Relaxed structures from a DFT study of the etch step (*C)3SiH + H(g) → (*C)2SiH2 + *C• (H• breaking the Si-C back bond, from the Si side) on 4H-SiC(0001), with one H on each top Si atom

They can include metastable forms, forms that only their symmetry keeps from distorting, and reference structures, such as a clean host or a free molecule. Many lattices were held, and may come from another functional. Learned potentials proposed many of the starting structures, and made any amorphous part.

A slab (48 C, 25 H and 48 Si atoms, net moment 1 μB), relaxed in r2SCAN+rVV10 with the first 36 atoms held:
121
Lattice="10.6518 0 0 -5.3259 9.2248 0 0 0 25" pbc="T T F"
H 0 0 6
H 5.326 0 6
H 2.663 1.537 6
H 7.989 1.537 6
H 0 3.075 6
H 5.326 3.075 6
H -2.663 4.612 6
H 2.663 4.612 6
H 0 6.15 6
H 5.326 6.15 6
H -2.663 7.687 6
H 2.663 7.687 6
C 0 0 7.098
C 5.326 0 7.098
C 2.663 1.537 7.098
C 7.989 1.537 7.098
C 0 3.075 7.098
C 5.326 3.075 7.098
C -2.663 4.612 7.098
C 2.663 4.612 7.098
C 0 6.15 7.098
C 5.326 6.15 7.098
C -2.663 7.687 7.098
C 2.663 7.687 7.098
Si 3.551 0 7.729
Si 8.877 0 7.729
Si 0.888 1.537 7.729
Si 6.214 1.537 7.729
Si -1.775 3.075 7.729
Si 3.551 3.075 7.729
Si 0.888 4.612 7.729
Si 6.213 4.612 7.729
Si -1.775 6.15 7.729
Si 3.551 6.15 7.729
Si -4.438 7.687 7.729
Si 0.888 7.687 7.729
C 3.55 0 9.618
C 8.877 0 9.615
C 0.887 1.538 9.617
C 6.213 1.537 9.617
C -1.776 3.076 9.618
C 3.551 3.075 9.615
C 0.888 4.613 9.618
C 6.214 4.612 9.618
C -1.775 6.15 9.618
C 3.552 6.15 9.617
C -4.438 7.687 9.618
C 0.887 7.687 9.618
Si -0.001 0 10.246
Si 2.663 1.538 10.245
Si 7.989 1.537 10.245
Si 0 3.076 10.248
Si 5.325 3.075 10.245
Si -2.662 4.613 10.249
Si 2.664 4.612 10.246
Si -0.001 6.15 10.249
Si 5.327 6.15 10.248
Si -2.662 7.687 10.249
Si 2.664 7.688 10.245
Si 0 9.224 10.248
C -0.001 0.001 12.128
C 2.663 1.539 12.128
C 7.989 1.536 12.128
C -0.001 3.076 12.133
C 5.325 3.075 12.128
C -2.662 4.613 12.135
C 2.664 4.612 12.128
C -0.001 6.15 12.135
C 5.328 6.15 12.133
C -2.662 7.687 12.135
C 2.664 7.688 12.128
C -0.001 9.223 12.133
Si 1.774 0.003 12.761
Si 7.101 0 12.764
Si -0.888 1.537 12.764
Si 4.438 1.537 12.764
Si 1.776 3.076 12.764
Si 7.1 3.073 12.76
Si -0.887 4.613 12.773
Si 4.438 4.612 12.764
Si 1.778 6.15 12.761
Si -3.55 6.15 12.773
Si -0.888 7.687 12.774
Si 4.439 7.688 12.764
C 1.773 0.006 14.645
C 7.099 3.07 14.646
C 1.782 6.15 14.645
C 7.101 -0.001 14.657
C -0.888 1.538 14.657
C 4.438 1.537 14.657
C 1.776 3.076 14.657
C -0.886 4.611 14.672
C 4.439 4.612 14.657
C 7.1 6.15 14.672
C -0.887 7.688 14.673
C 4.439 7.689 14.657
Si 0.002 0.001 15.271
Si 5.328 0.003 15.279
Si 2.662 1.537 15.27
Si 7.988 1.538 15.271
Si 0.002 3.071 15.278
Si 5.327 3.074 15.271
Si 2.663 4.615 15.271
Si 7.986 4.607 15.28
Si 0.009 6.15 15.284
Si 5.322 6.15 15.278
Si -2.667 7.695 15.283
Si 2.663 7.686 15.27
H 0.008 0.001 16.761
H 5.333 0.012 16.769
H 2.659 1.532 16.76
H 7.985 1.542 16.761
H 0.006 3.064 16.768
H 5.332 3.073 16.761
H 7.929 4.508 16.775
H 2.66 4.62 16.761
H -1.823 6.071 16.84
H 5.314 6.15 16.768
H 0.123 6.153 16.773
H 2.66 7.681 16.76
H -2.721 7.795 16.773

A slab (48 C, 25 H and 48 Si atoms, net moment 1 μB), relaxed in r2SCAN+rVV10 with the first 36 atoms held:
121
Lattice="10.6518 0 0 -5.3259 9.2248 0 0 0 25" pbc="T T F"
H 0 0 6
H 5.326 0 6
H 2.663 1.537 6
H 7.989 1.537 6
H 0 3.075 6
H 5.326 3.075 6
H -2.663 4.612 6
H 2.663 4.612 6
H 0 6.15 6
H 5.326 6.15 6
H -2.663 7.687 6
H 2.663 7.687 6
C 0 0 7.098
C 5.326 0 7.098
C 2.663 1.537 7.098
C 7.989 1.537 7.098
C 0 3.075 7.098
C 5.326 3.075 7.098
C -2.663 4.612 7.098
C 2.663 4.612 7.098
C 0 6.15 7.098
C 5.326 6.15 7.098
C -2.663 7.687 7.098
C 2.663 7.687 7.098
Si 3.551 0 7.729
Si 8.877 0 7.729
Si 0.888 1.537 7.729
Si 6.214 1.537 7.729
Si -1.775 3.075 7.729
Si 3.551 3.075 7.729
Si 0.888 4.612 7.729
Si 6.213 4.612 7.729
Si -1.775 6.15 7.729
Si 3.551 6.15 7.729
Si -4.438 7.687 7.729
Si 0.888 7.687 7.729
C 0.885 1.541 9.618
C 6.213 1.536 9.615
C -1.776 3.077 9.619
C 3.549 3.075 9.61
C 0.887 4.614 9.619
C 6.215 4.613 9.619
C -1.776 6.149 9.621
C 3.555 6.149 9.618
C -4.436 7.688 9.619
C 0.887 7.686 9.619
C -1.776 9.223 9.619
C 3.552 9.223 9.61
Si -0.001 0.001 10.243
Si 2.662 1.54 10.242
Si 7.991 1.534 10.237
Si 5.322 3.075 10.237
Si 2.665 4.612 10.243
Si 2.665 7.688 10.242
Si -0.001 9.223 10.248
Si -0.002 3.079 10.252
Si -2.663 4.613 10.255
Si -0.002 6.149 10.255
Si 5.331 6.15 10.252
Si -2.662 7.685 10.255
C -0.002 0.003 12.124
C 5.326 -0.001 12.134
C 2.662 1.543 12.121
C 7.995 1.53 12.113
C -0.004 3.083 12.141
C 5.317 3.076 12.113
C 2.667 4.612 12.124
C -0.003 6.148 12.144
C 5.335 6.15 12.141
C -2.663 7.683 12.144
C 2.668 7.689 12.121
C 7.988 4.611 12.151
Si 7.094 3.063 12.735
Si 1.772 0.008 12.751
Si -0.888 1.54 12.762
Si 4.435 1.539 12.758
Si 1.775 3.079 12.763
Si -0.896 4.614 12.798
Si 4.441 4.613 12.762
Si -3.545 6.143 12.798
Si 1.784 6.151 12.751
Si -0.887 7.689 12.78
Si 4.443 7.689 12.763
Si 1.778 9.223 12.758
C 1.766 0.03 14.627
C 6.994 2.888 14.572
C 1.806 6.156 14.627
C -0.887 1.545 14.657
C 4.421 1.531 14.651
C 1.774 3.089 14.657
C -0.861 4.628 14.697
C 4.445 4.617 14.657
C -3.55 6.181 14.696
C -0.885 7.691 14.685
C 4.451 7.693 14.657
C 1.779 9.206 14.651
Si 0.007 0.009 15.266
Si 5.332 0.01 15.279
Si 7.997 1.511 15.278
Si 2.65 1.55 15.266
Si 0.002 3.077 15.287
Si 5.299 3.069 15.278
Si 2.668 4.623 15.266
Si 0.062 6.172 15.29
Si 5.327 6.152 15.287
Si 2.681 7.682 15.266
Si -2.675 7.752 15.29
Si -2.451 4.98 15.628
H 7.61 3.956 16.528
H -1.941 5.862 16.734
H 0.021 0.009 16.757
H 5.347 0.036 16.768
H 2.647 1.536 16.756
H 7.984 1.523 16.766
H 0.01 3.052 16.778
H 5.316 3.063 16.766
H 2.66 4.635 16.756
H 5.301 6.147 16.778
H 0.205 6.187 16.768
H 2.67 7.673 16.756
H -2.733 7.883 16.768

A slab (48 C, 25 H and 48 Si atoms, net moment 1 μB), relaxed in r2SCAN+rVV10 with the first 36 atoms held:
121
Lattice="10.6518 0 0 -5.3259 9.2248 0 0 0 25" pbc="T T F"
H 0 0 6
H 5.326 0 6
H 2.663 1.537 6
H 7.989 1.537 6
H 0 3.075 6
H 5.326 3.075 6
H -2.663 4.612 6
H 2.663 4.612 6
H 0 6.15 6
H 5.326 6.15 6
H -2.663 7.687 6
H 2.663 7.687 6
C 0 0 7.098
C 5.326 0 7.098
C 2.663 1.537 7.098
C 7.989 1.537 7.098
C 0 3.075 7.098
C 5.326 3.075 7.098
C -2.663 4.612 7.098
C 2.663 4.612 7.098
C 0 6.15 7.098
C 5.326 6.15 7.098
C -2.663 7.687 7.098
C 2.663 7.687 7.098
Si 3.551 0 7.729
Si 8.877 0 7.729
Si 0.888 1.537 7.729
Si 6.214 1.537 7.729
Si -1.775 3.075 7.729
Si 3.551 3.075 7.729
Si 0.888 4.612 7.729
Si 6.213 4.612 7.729
Si -1.775 6.15 7.729
Si 3.551 6.15 7.729
Si -4.438 7.687 7.729
Si 0.888 7.687 7.729
C 3.55 -0.001 9.617
C 8.876 0.001 9.617
C 0.888 1.537 9.615
C 6.213 1.538 9.618
C -1.776 3.075 9.618
C 3.551 3.075 9.618
C 0.888 4.612 9.617
C 6.213 4.612 9.618
C -1.776 6.149 9.618
C 3.551 6.15 9.618
C -4.439 7.687 9.618
C 0.888 7.687 9.615
Si 0 0.001 10.246
Si 5.326 -0.001 10.246
Si 2.662 1.537 10.245
Si 7.988 1.538 10.247
Si 0 3.075 10.245
Si 5.326 3.076 10.249
Si -2.664 4.612 10.249
Si 2.664 4.612 10.248
Si 5.326 6.149 10.249
Si 0 6.15 10.245
Si -2.663 7.687 10.247
Si 2.662 7.687 10.245
C 0 0.001 12.128
C 2.662 1.537 12.128
C 7.988 1.538 12.133
C 0.001 3.074 12.128
C 5.326 3.075 12.135
C 2.664 4.612 12.133
C 7.988 4.612 12.135
C 5.326 6.149 12.135
C 0.001 6.15 12.128
C -2.664 7.686 12.133
C 2.662 7.688 12.128
C 0 9.224 12.128
Si 1.774 0 12.764
Si 7.1 0 12.764
Si -0.887 1.538 12.764
Si 4.437 1.535 12.761
Si 1.775 3.075 12.764
Si 7.101 3.075 12.772
Si -0.886 4.612 12.761
Si 4.439 4.612 12.773
Si 1.775 6.15 12.764
Si -3.551 6.15 12.772
Si -0.887 7.687 12.764
Si 4.437 7.69 12.761
C 4.435 1.533 14.646
C -0.883 4.612 14.647
C 4.435 7.692 14.647
C 1.774 0 14.657
C 7.1 0 14.657
C -0.887 1.538 14.657
C 1.776 3.074 14.657
C 7.102 3.072 14.67
C 4.437 4.612 14.672
C -3.55 6.152 14.67
C 1.776 6.15 14.657
C -0.887 7.687 14.657
Si 5.324 0.001 15.271
Si 2.664 1.537 15.271
Si 7.991 1.533 15.277
Si 0 3.076 15.271
Si 5.322 3.069 15.283
Si -2.661 4.612 15.28
Si 2.659 4.612 15.278
Si 0 6.148 15.271
Si 5.322 6.156 15.283
Si -2.661 7.691 15.277
Si 2.664 7.688 15.271
Si 5.324 9.223 15.271
H 5.322 0.006 16.761
H 2.669 1.537 16.761
H 7.995 1.528 16.767
H 5.265 2.973 16.773
H -0.003 3.081 16.761
H -2.539 4.612 16.776
H 2.649 4.612 16.768
H 6.321 4.608 16.772
H -0.003 6.144 16.761
H 5.265 6.252 16.773
H -2.657 7.697 16.767
H 2.669 7.688 16.761
H 5.322 9.219 16.762

A slab (48 C, 25 H and 48 Si atoms, net moment 1 μB), relaxed in r2SCAN+rVV10 with the first 36 atoms held:
121
Lattice="10.6518 0 0 -5.3259 9.2248 0 0 0 25" pbc="T T F"
H 0 0 6
H 5.326 0 6
H 2.663 1.537 6
H 7.989 1.537 6
H 0 3.075 6
H 5.326 3.075 6
H -2.663 4.612 6
H 2.663 4.612 6
H 0 6.15 6
H 5.326 6.15 6
H -2.663 7.687 6
H 2.663 7.687 6
C 0 0 7.098
C 5.326 0 7.098
C 2.663 1.537 7.098
C 7.989 1.537 7.098
C 0 3.075 7.098
C 5.326 3.075 7.098
C -2.663 4.612 7.098
C 2.663 4.612 7.098
C 0 6.15 7.098
C 5.326 6.15 7.098
C -2.663 7.687 7.098
C 2.663 7.687 7.098
Si 3.551 0 7.729
Si 8.877 0 7.729
Si 0.888 1.537 7.729
Si 6.214 1.537 7.729
Si -1.775 3.075 7.729
Si 3.551 3.075 7.729
Si 0.888 4.612 7.729
Si 6.213 4.612 7.729
Si -1.775 6.15 7.729
Si 3.551 6.15 7.729
Si -4.438 7.687 7.729
Si 0.888 7.687 7.729
C 3.551 0 9.617
C 8.877 0 9.617
C 0.888 1.537 9.617
C 6.214 1.537 9.617
C -1.775 3.075 9.617
C 3.551 3.075 9.617
C 0.888 4.612 9.617
C 6.214 4.612 9.617
C -1.775 6.15 9.617
C 3.551 6.15 9.617
C -4.438 7.687 9.617
C 0.888 7.687 9.617
Si 0 0 10.247
Si 5.326 0 10.247
Si 2.663 1.537 10.247
Si 7.989 1.537 10.246
Si 0 3.075 10.247
Si 5.326 3.075 10.246
Si -2.663 4.612 10.247
Si 2.663 4.612 10.247
Si 0 6.15 10.247
Si 5.326 6.15 10.247
Si -2.663 7.687 10.247
Si 2.663 7.687 10.247
C 0 0 12.131
C 5.326 0 12.131
C 2.663 1.537 12.131
C 7.989 1.537 12.131
C 0 3.075 12.131
C 5.326 3.075 12.131
C -2.663 4.612 12.131
C 2.663 4.612 12.131
C 0 6.15 12.131
C 5.326 6.15 12.131
C -2.663 7.687 12.131
C 2.663 7.687 12.131
Si 1.775 0 12.766
Si 7.101 0 12.765
Si -0.887 1.537 12.764
Si 4.438 1.537 12.766
Si 1.776 3.075 12.765
Si 7.101 3.076 12.764
Si -0.888 4.612 12.766
Si 4.438 4.612 12.766
Si -3.55 6.15 12.766
Si 1.775 6.15 12.766
Si -0.888 7.687 12.766
Si 4.438 7.687 12.766
C 1.775 0 14.658
C -0.887 1.537 14.657
C 4.438 1.537 14.658
C 1.776 3.075 14.658
C 7.101 3.075 14.657
C -0.888 4.612 14.658
C 4.438 4.612 14.658
C -3.55 6.15 14.658
C 1.775 6.15 14.658
C -0.888 7.687 14.658
C 4.438 7.687 14.658
C 1.775 9.224 14.658
Si 0 0 15.276
Si 5.325 0 15.276
Si 2.663 1.537 15.275
Si 7.989 1.537 15.268
Si 0.001 3.075 15.274
Si 5.326 3.075 15.275
Si -2.663 4.612 15.276
Si 2.663 4.612 15.276
Si 0 6.15 15.276
Si 5.326 6.149 15.275
Si -2.663 7.687 15.275
Si 2.663 7.687 15.276
H -0.002 0.001 16.766
H 5.325 -0.001 16.766
H 2.662 1.538 16.765
H 8.004 1.547 16.771
H 0.001 3.075 16.765
H 5.327 3.075 16.765
H -2.662 4.61 16.766
H 2.663 4.612 16.765
H -0.001 6.149 16.765
H 5.326 6.149 16.765
H -2.663 7.687 16.765
H 2.664 7.689 16.765
H 8.842 2.074 18.371
